Relaxed crystal structures

CaAl2Br8 (C2/m), relaxed in r2SCAN+rVV10:
{"group": "C2/m", "cell": {"a": 13.669, "b": 8.154, "c": 6.54, "beta": 95.91}, "sites": [["Ca", "2a", 0, 0, 0], ["Al", "4i", 0.1843, 0, 0.6354], ["Br", "4i", 0.179, 0, 0.2788], ["Br", "4i", 0.3445, 0, 0.7627], ["Br", "8j", 0.0974, 0.225, 0.7444]]}
